Relaxed surfaces of KF (P63/mmc)

Miller indices refer to the conventional cell with roughly a = 3.7 Å, c = 6.5 Å. A slab's termination, or an adsorbate's site, needn't be the most stable one. Unless it was free, the lattice is the bulk crystal's, which may come from another functional.

A (10-10) slab (10 F and 10 K atoms), relaxed in r2SCAN:
20
Lattice="3.6607 0 0 0 6.4796 0 0 0 30.3547" pbc="T T F"
F 0 4.86 8.166
K 1.83 3.297 8.9
K 1.83 6.422 8.9
F 0 1.62 9.828
F 1.83 4.86 11.038
K 0 0.001 12.016
K 0 3.239 12.016
F 1.83 1.62 13.055
F 0 4.86 14.132
K 1.83 0 15.177
K 1.83 3.24 15.177
F 0 1.62 16.222
F 1.83 4.86 17.3
K 0 -0.001 18.339
K 0 3.24 18.339
F 1.83 1.62 19.317
F 0 4.86 20.527
K 1.83 0.057 21.454
K 1.83 3.182 21.454
F 0 1.62 22.188

A (11-24) slab (18 F and 18 K atoms), relaxed in r2SCAN:
36
Lattice="6.3406 0 0 0 9.777 0 0 0 25.2645" pbc="T T F"
K 0.04 4.517 7.798
K 6.301 9.406 7.798
F 0.814 2.085 7.853
F 5.527 6.974 7.853
F 4.225 0.436 9.043
K 3.047 2.786 8.953
F 2.116 5.325 9.043
K 3.294 7.675 8.953
F 5.252 4.03 10.133
F 1.089 8.918 10.133
K 6.281 1.601 10.242
K 0.06 6.489 10.242
K 3.151 0.157 11.41
F 2.098 2.616 11.415
K 3.19 5.046 11.41
F 4.242 7.505 11.415
F 5.26 1.256 12.632
K 0 3.7 12.632
F 1.081 6.144 12.632
K 0 8.589 12.632
F 4.242 4.784 13.849
F 2.098 9.673 13.849
K 3.151 2.355 13.854
K 3.19 7.243 13.854
K 6.281 0.911 15.022
K 0.06 5.799 15.022
F 1.089 3.37 15.132
F 5.252 8.259 15.132
F 4.225 2.076 16.221
F 2.116 6.964 16.221
K 3.294 4.614 16.312
K 3.047 9.502 16.312
F 0.814 0.426 17.412
F 5.527 5.315 17.412
K 6.301 2.883 17.467
K 0.04 7.771 17.467

A (10-12) slab (14 F and 14 K atoms), relaxed in r2SCAN:
28
Lattice="3.6607 0 0 0 9.0658 0 0 0 29.9108" pbc="T T F"
F 1.83 0.434 7.942
K 0 2.24 8.098
K 1.83 6.939 8.205
F 1.83 4.309 8.501
F 0 7.242 10
K 0 4.6 10.387
K 1.83 0.124 10.471
F 0 2.004 10.805
F 1.83 5.051 12.305
K 1.83 2.424 12.695
K 0 6.928 12.679
F 1.83 8.835 13.082
F 0 2.838 14.583
K 0 0.197 14.955
K 1.83 4.729 14.955
F 0 6.621 15.328
F 1.83 0.624 16.829
K 0 2.531 17.232
K 1.83 7.035 17.215
F 1.83 4.408 17.606
F 0 7.455 19.106
K 1.83 0.269 19.44
K 0 4.859 19.524
F 0 2.217 19.911
F 1.83 5.15 21.41
K 1.83 2.52 21.706
K 0 7.219 21.813
F 1.83 9.025 21.969

A (10-11) slab (20 F and 20 K atoms), relaxed in r2SCAN:
40
Lattice="7.3215 0 0 1.8304 7.2136 0 0 0 29.7985" pbc="T T F"
K 1.881 6.977 8.026
F 1.863 4.748 9.022
F 5.462 4.609 9.13
K 3.688 2.74 9.226
K 7.348 2.973 9.328
F 1.717 1.011 9.389
F 5.664 1.001 9.373
K 3.73 5.77 10.609
K 7.23 5.849 10.597
F 3.656 3.372 11.813
F 7.325 3.442 11.864
K 1.811 1.485 12.056
K 5.515 1.512 12.055
F 1.822 6.788 12.254
F 5.492 6.829 12.297
K 1.839 4.423 13.459
K 5.482 4.424 13.483
F 1.827 2.032 14.664
F 5.495 2.04 14.663
K 3.665 0.134 14.909
K 7.317 0.113 14.889
F 3.664 5.428 15.134
F 7.317 5.421 15.136
K 3.652 3.038 16.339
K 7.331 3.037 16.316
F 7.32 0.631 17.501
F 3.669 0.672 17.545
K 7.297 5.949 17.744
K 3.68 5.975 17.742
F 5.488 4.019 17.935
F 1.836 4.088 17.986
K 5.583 1.611 19.201
K 1.761 1.691 19.19
F 3.774 6.45 20.409
F 7.149 6.46 20.426
K 5.464 4.488 20.47
K 1.803 4.72 20.573
F 7.35 2.852 20.668
F 3.629 2.713 20.777
K 3.61 0.484 21.772

A (20-23) slab (32 F and 32 K atoms), relaxed in r2SCAN:
64
Lattice="7.3215 0 0 1.8304 16.0747 0 0 0 25.7833" pbc="T T F"
K 1.836 15.782 8.015
K 7.319 11.35 8.406
K 3.659 11.353 8.407
F 1.83 9.565 8.512
F 5.488 9.554 8.515
F 5.49 13.157 8.637
F 1.83 13.384 8.57
K 1.834 7.174 9.168
K 5.486 7.165 9.177
F 1.689 0.866 9.475
F 5.637 0.865 9.469
K 3.662 2.586 9.612
K 7.323 2.818 9.73
F 1.848 4.658 9.812
F 5.474 4.651 9.824
K 3.747 14.097 10.246
K 7.235 14.089 10.242
F 3.661 7.723 10.918
F 7.319 7.734 10.918
K 1.831 9.718 11.08
K 5.489 9.733 11.077
F 3.656 11.599 11.139
F 7.325 11.596 11.139
K 3.651 5.21 11.658
K 7.334 5.27 11.705
F 1.831 14.878 12.015
K 1.81 0.72 12.146
K 5.516 0.703 12.126
F 5.493 14.906 12.065
F 3.66 2.637 12.259
F 7.325 2.692 12.321
K 1.83 12.339 12.87
K 5.491 12.307 12.914
F 1.831 5.934 13.524
F 5.487 5.88 13.462
K 3.682 7.851 13.638
K 7.297 7.868 13.657
F 1.829 9.741 13.718
F 5.49 9.769 13.769
K 5.478 3.302 14.079
K 1.84 3.361 14.125
F 3.666 13.047 14.644
F 7.318 13.05 14.644
K 1.833 14.913 14.706
K 5.49 14.929 14.704
F 1.83 0.848 14.865
F 5.493 0.838 14.866
K 3.574 10.549 15.537
K 7.408 10.558 15.541
F 3.643 3.914 15.972
F 7.339 3.921 15.959
K 5.489 5.754 16.054
K 1.829 5.986 16.171
F 3.802 7.705 16.308
F 7.176 7.706 16.314
K 3.657 1.397 16.616
K 7.327 1.407 16.607
F 1.832 11.49 17.147
F 5.492 11.263 17.214
F 1.834 15.092 17.268
F 5.492 15.081 17.272
K 3.662 13.293 17.376
K 7.324 13.297 17.378
K 5.486 8.864 17.768

A (20-21) slab (28 F and 28 K atoms), relaxed in r2SCAN:
56
Lattice="7.3215 0 0 1.8304 13.3413 0 0 0 26.3382" pbc="T T F"
K 1.827 13.131 8.034
F 1.857 4.796 8.226
F 5.466 4.79 8.224
K 3.66 2.935 8.576
K 7.324 3.159 8.616
F 1.687 1.267 9.137
F 5.635 1.273 9.143
K 3.664 6.105 9.345
K 7.319 6.172 9.314
F 1.832 11.219 9.569
F 5.491 11.115 9.725
K 3.654 9.47 10.176
K 7.331 9.484 10.192
F 1.827 7.626 10.624
F 5.496 7.627 10.616
K 3.731 12.605 10.862
K 7.252 12.611 10.864
F 3.658 4.14 11.053
F 7.324 4.215 11.056
K 1.807 2.371 11.626
K 5.515 2.384 11.63
F 7.316 0.548 12.267
F 3.665 0.593 12.288
K 1.838 5.528 12.383
K 5.485 5.525 12.396
F 3.65 10.481 12.59
F 7.332 10.487 12.597
K 5.492 8.694 13.146
K 1.829 8.681 13.192
F 3.672 6.895 13.748
F 7.311 6.888 13.741
K 1.837 11.851 13.942
F 1.826 3.441 14.05
K 5.484 11.847 13.955
F 5.496 3.486 14.071
K 7.298 1.65 14.708
K 3.684 1.663 14.712
F 3.663 13.235 15.285
F 7.319 13.16 15.282
K 3.591 4.77 15.476
K 7.391 4.764 15.474
F 1.825 9.749 15.722
F 5.494 9.749 15.714
K 7.312 7.891 16.146
K 3.667 7.905 16.162
F 1.83 6.26 16.613
F 5.49 6.156 16.77
K 7.324 11.203 17.024
K 3.657 11.27 16.993
F 3.804 2.767 17.201
F 7.177 2.761 17.195
K 5.489 0.874 17.722
K 1.831 1.099 17.762
F 1.856 12.585 18.114
F 5.465 12.58 18.113
K 5.495 4.245 18.304
